Relaxed structures: Pnma Sr2Ge(001) on Pnma Sr2Sn(001)

1 cell of Sr2Ge(001) on 1 of Sr2Sn(001), with [010] along [010]; the film is strained by +4.1% and +3.4% in the plane and −2.4% along its normal. The learned potential PET-MAD placed the film on the substrate, for up to three pairs of terminations. DFT then relaxed up to 6 Å on each side of the interface, with the rest of the substrate held and the rest of the film rigid, and the same atoms of each slab alone.

The interface (10 Ge, 10 Sn and 40 Sr atoms), relaxed in r2SCAN+rVV10:
60
Lattice="5.3505 0 0 0 8.3881 0 0 0 60.48" pbc="T T F"
Sr 4.013 3.938 6.873
Sn 1.337 2.15 7.614
Sr 1.33 7.216 7.587
Sr 4.01 1.193 9.287
Sn 4.008 6.256 9.504
Sr 1.336 4.05 10.359
Sr 1.338 8.209 11.725
Sn 4.013 2.107 12.472
Sr 4.013 5.503 12.807
Sr 1.338 2.885 14.293
Sn 1.338 6.281 14.627
Sr 4.013 0.179 15.374
Sr 4.013 4.373 16.764
Sn 1.338 2.087 17.511
Sr 1.338 7.079 17.846
Sr 4.013 1.309 19.332
Sn 4.013 6.301 19.666
Sr 1.338 4.015 20.413
Sr 1.338 8.209 21.803
Sn 4.013 2.107 22.55
Sr 4.013 5.503 22.884
Sr 1.338 2.885 24.37
Sn 1.338 6.281 24.705
Sr 4.013 0.179 25.452
Sr 4.015 4.361 26.829
Sn 1.34 2.088 27.602
Sr 1.34 7.098 27.886
Sr 4.016 1.34 29.498
Sn 4.015 6.308 29.688
Sr 1.341 4.037 30.425
Sr 1.341 8.099 31.811
Ge 4.012 2.052 32.595
Sr 4.015 5.295 32.819
Sr 1.337 2.787 34.225
Ge 1.339 6.074 34.36
Sr 4.013 0.024 35.1
Sr 4.011 4.178 36.534
Ge 1.337 1.87 37.261
Sr 1.336 6.966 37.384
Sr 4.013 1.099 38.902
Ge 4.013 6.188 39.025
Sr 1.337 3.897 39.767
Sr 1.343 8.093 41.185
Ge 4.017 1.994 41.932
Sr 4.016 5.288 42.05
Sr 1.34 2.767 43.577
Ge 1.342 6.065 43.698
Sr 4.014 8.354 44.444
Sr 4.008 4.163 45.855
Ge 1.337 1.87 46.605
Sr 1.336 6.966 46.728
Sr 4.013 1.099 48.246
Ge 4.013 6.188 48.369
Sr 1.337 3.897 49.111
Sr 1.341 8.129 50.53
Sr 4.013 5.131 51.346
Ge 4.009 1.889 51.409
Ge 1.336 6.085 52.857
Sr 1.335 2.944 53.088
Sr 4.013 7.819 53.614

The strained slab of Pnma Sr2Ge(001) alone (10 Ge and 20 Sr atoms), relaxed in r2SCAN+rVV10:
30
Lattice="5.3505 0 0 0 8.3881 0 0 0 35.84" pbc="T T F"
Sr 1.337 0.231 7.119
Sr 4.011 5.103 7.666
Ge 4.012 1.937 7.896
Ge 1.336 6.165 9.323
Sr 1.337 2.911 9.385
Sr 4.011 8.281 10.204
Sr 4.013 4.11 11.648
Ge 1.336 1.869 12.368
Sr 1.335 6.965 12.491
Sr 4.012 1.097 14.009
Ge 4.012 6.187 14.131
Sr 1.336 3.896 14.874
Sr 1.342 8.092 16.292
Ge 4.016 1.993 17.038
Sr 4.016 5.287 17.157
Sr 1.339 2.766 18.684
Ge 1.341 6.064 18.804
Sr 4.013 8.353 19.551
Sr 4.007 4.161 20.962
Ge 1.336 1.869 21.712
Sr 1.335 6.965 21.835
Sr 4.012 1.097 23.353
Ge 4.012 6.187 23.476
Sr 1.336 3.896 24.218
Sr 1.34 8.128 25.637
Ge 4.008 1.888 26.516
Sr 4.012 5.13 26.453
Ge 1.335 6.083 27.963
Sr 1.334 2.943 28.195
Sr 4.012 7.818 28.721
